Relaxed structures: Pm-3m TmMg(110) on F-43m ZnTe(110)

4 cells of TmMg(110) on 3 of ZnTe(110), with [001] along [1-1-2]; the film is strained by −0.3% and −0.3% in the plane and +0.2% along its normal. The learned potential PET-MAD placed the film on the substrate, for up to three pairs of terminations. DFT then relaxed up to 6 Å on each side of the interface, with the rest of the substrate held and the rest of the film rigid, and the same atoms of each slab alone.

The interface (20 Mg, 27 Te, 20 Tm and 27 Zn atoms), relaxed in r2SCAN+rVV10:
94
Lattice="4.303 6.0853 0 -8.606 6.0853 0 0 0 44.8" pbc="T T F"
Te -2.155 4.4 7.093
Te 2.148 4.4 7.093
Te -2.155 10.485 7.093
Zn -4.308 5.62 7.821
Zn -0.005 5.62 7.821
Zn -4.308 11.705 7.821
Zn -2.153 3.059 9.354
Zn 2.15 3.059 9.354
Zn -2.153 9.144 9.354
Te -0.003 1.528 9.458
Te -4.306 7.613 9.458
Te -0.003 7.614 9.458
Te -2.151 4.547 11.562
Te 2.152 4.547 11.562
Zn -4.302 6.075 11.605
Zn 0.001 6.075 11.605
Te -2.151 10.633 11.562
Zn -4.302 12.16 11.605
Te 0 1.521 13.728
Zn -2.151 3.043 13.728
Zn 2.151 3.043 13.728
Te -4.303 7.607 13.728
Te 0 7.607 13.728
Zn -2.151 9.128 13.728
Zn 0 0 15.879
Te -6.454 4.564 15.879
Te -2.151 4.564 15.879
Te 2.151 4.564 15.879
Zn -4.303 6.085 15.879
Zn 0 6.085 15.879
Te 0 1.521 18.031
Zn -2.151 3.043 18.031
Zn 2.151 3.043 18.031
Te -4.303 7.607 18.031
Te 0 7.607 18.031
Zn -2.151 9.128 18.031
Zn -4.253 6.044 20.134
Zn -4.328 12.126 20.145
Te 2.127 4.542 20.179
Te -6.431 4.587 20.173
Te -2.117 4.558 20.2
Zn 0.017 6.105 20.196
Zn -6.489 8.978 22.218
Te -0.072 1.429 22.301
Te -4.261 7.615 22.258
Zn -2.112 9.17 22.319
Zn -2.173 3.056 22.36
Te 0.003 7.567 22.389
Zn -0.591 0.473 24.741
Te 1.889 3.952 24.652
Zn 0.98 6.735 24.727
Te -2.011 10.506 24.655
Te -2.22 4.274 24.809
Zn -3.661 7.755 24.823
Tm -0.156 2.757 26.682
Tm -4.302 5.635 26.747
Mg -3.409 2.485 26.782
Mg -1.014 5.97 26.782
Mg -7.535 5.886 26.878
Mg -5.526 8.631 26.888
Tm 2.251 5.713 27.058
Tm -2.377 8.875 27.125
Mg -1.114 1.252 29.519
Tm -2.248 4.202 29.474
Mg 0.946 4.156 29.463
Mg -5.423 4.287 29.534
Mg -3.356 7.183 29.548
Tm -6.533 7.258 29.467
Tm -0.088 7.267 29.506
Tm -4.394 10.303 29.548
Mg -3.317 2.699 32.14
Tm -0.09 2.7 32.14
Mg -7.62 5.742 32.14
Tm -4.393 5.742 32.14
Mg -1.165 5.742 32.14
Tm 2.062 5.742 32.14
Mg -5.468 8.785 32.14
Tm -2.241 8.785 32.14
Mg -1.159 1.176 34.795
Mg -5.462 4.218 34.795
Mg 0.992 4.218 34.795
Mg -3.311 7.261 34.795
Tm -2.239 4.216 34.884
Tm -6.542 7.259 34.884
Tm -0.087 7.259 34.884
Tm -4.39 10.302 34.884
Tm -0.079 2.693 37.425
Tm -4.382 5.735 37.425
Tm 2.072 5.735 37.425
Tm -2.231 8.778 37.425
Mg -3.303 2.694 37.584
Mg -7.606 5.736 37.584
Mg -1.152 5.736 37.584
Mg -5.455 8.779 37.584

The strained slab of Pm-3m TmMg(110) alone (20 Mg and 20 Tm atoms), relaxed in r2SCAN+rVV10:
40
Lattice="4.303 6.0853 0 -8.606 6.0853 0 0 0 24" pbc="T T F"
Mg -3.277 2.683 6.527
Mg -7.579 5.728 6.527
Mg -1.124 5.728 6.527
Mg -5.429 8.769 6.527
Tm -0.05 2.685 6.895
Tm -4.352 5.727 6.895
Tm 2.103 5.727 6.895
Tm -2.201 8.77 6.895
Tm -2.201 4.206 9.23
Tm -6.504 7.249 9.232
Tm -0.05 7.249 9.232
Tm -4.353 10.291 9.231
Mg -1.126 1.163 9.452
Mg -5.429 4.206 9.452
Mg 1.026 4.206 9.452
Mg -3.277 7.249 9.452
Mg -3.282 2.688 12.004
Tm -0.054 2.688 12.004
Mg -7.585 5.73 12.004
Tm -4.357 5.73 12.004
Mg -1.13 5.73 12.004
Tm 2.097 5.73 12.004
Mg -5.433 8.773 12.004
Tm -2.206 8.773 12.004
Mg -1.124 1.164 14.658
Mg -5.427 4.207 14.658
Tm -2.204 4.205 14.748
Mg 1.028 4.207 14.658
Tm -6.506 7.247 14.748
Mg -3.275 7.249 14.658
Tm -0.052 7.247 14.748
Tm -4.355 10.29 14.748
Tm -0.044 2.681 17.289
Tm -4.347 5.724 17.289
Tm 2.108 5.724 17.289
Tm -2.195 8.766 17.289
Mg -3.268 2.682 17.448
Mg -7.571 5.725 17.448
Mg -1.116 5.725 17.448
Mg -5.419 8.767 17.448
